Relaxed surfaces of Mg2ZnN2 (I4/mmm)

Miller indices refer to the conventional cell with roughly a = 3.9 Å, c = 10.3 Å. A slab's termination, or an adsorbate's site, needn't be the most stable one. Unless it was free, the lattice is the bulk crystal's, which may come from another functional.

A (101) slab (4 Mg, 4 N and 2 Zn atoms), relaxed in RPBE:
10
Lattice="4.0016 0 0 -2.0008 5.6259 0 0 0 19.93" pbc="T T F"
Mg 0 2.028 7.349
N 2.001 2.554 7.508
Zn 2.001 4.31 8.044
N 0 0.401 8.726
Mg 2.001 1.06 9.042
Mg 0 0.296 10.888
N 2.001 0.955 11.204
Zn 2.001 2.672 11.886
N 2.001 4.429 12.422
Mg 0 4.954 12.58

A (101) slab with C added as an adsorbate (1 C, 8 Mg, 8 N and 4 Zn atoms, net moment 0.2 μB), relaxed in RPBE with the first 10 atoms held:
21
Lattice="2.0008 5.6259 0 -8.0032 0 0 0 0 19.93" pbc="T T F"
Mg -4.002 2.028 6.099
Mg 0 2.028 6.099
N -6.002 2.554 6.258
N -2.001 2.554 6.258
Zn -6.002 4.31 6.794
Zn -2.001 4.31 6.794
N -4.002 0.401 7.476
N 0 0.401 7.476
Mg -6.002 1.06 7.792
Mg -2.001 1.06 7.792
Mg 0.042 0.166 9.635
Mg -4.06 0.298 9.739
N -1.948 1.067 9.815
N -6.038 1.005 9.958
Zn -5.915 2.719 10.685
C -1.986 1.299 11.077
N -5.978 4.466 11.291
Zn -2.384 3.12 11.639
N -1.967 4.916 11.62
Mg -4.066 5.257 11.585
Mg 0.102 4.925 11.886

A (101) slab (8 Mg, 8 N and 4 Zn atoms), relaxed in RPBE with the first 10 atoms held:
20
Lattice="2.0008 5.6259 0 -8.0032 0 0 0 0 19.93" pbc="T T F"
Mg -4.002 2.028 6.099
Mg 0 2.028 6.099
N -6.002 2.554 6.258
N -2.001 2.554 6.258
Zn -6.002 4.31 6.794
Zn -2.001 4.31 6.794
N -4.002 0.401 7.476
N 0 0.401 7.476
Mg -6.002 1.06 7.792
Mg -2.001 1.06 7.792
Mg -4.002 0.302 9.64
Mg 0 0.302 9.641
N -6.003 0.958 9.956
N -2.001 0.959 9.957
Zn -6.002 2.675 10.635
Zn -2.002 2.675 10.637
N -6.002 4.432 11.173
N -2.001 4.432 11.174
Mg -4.001 4.956 11.33
Mg 0 4.955 11.33
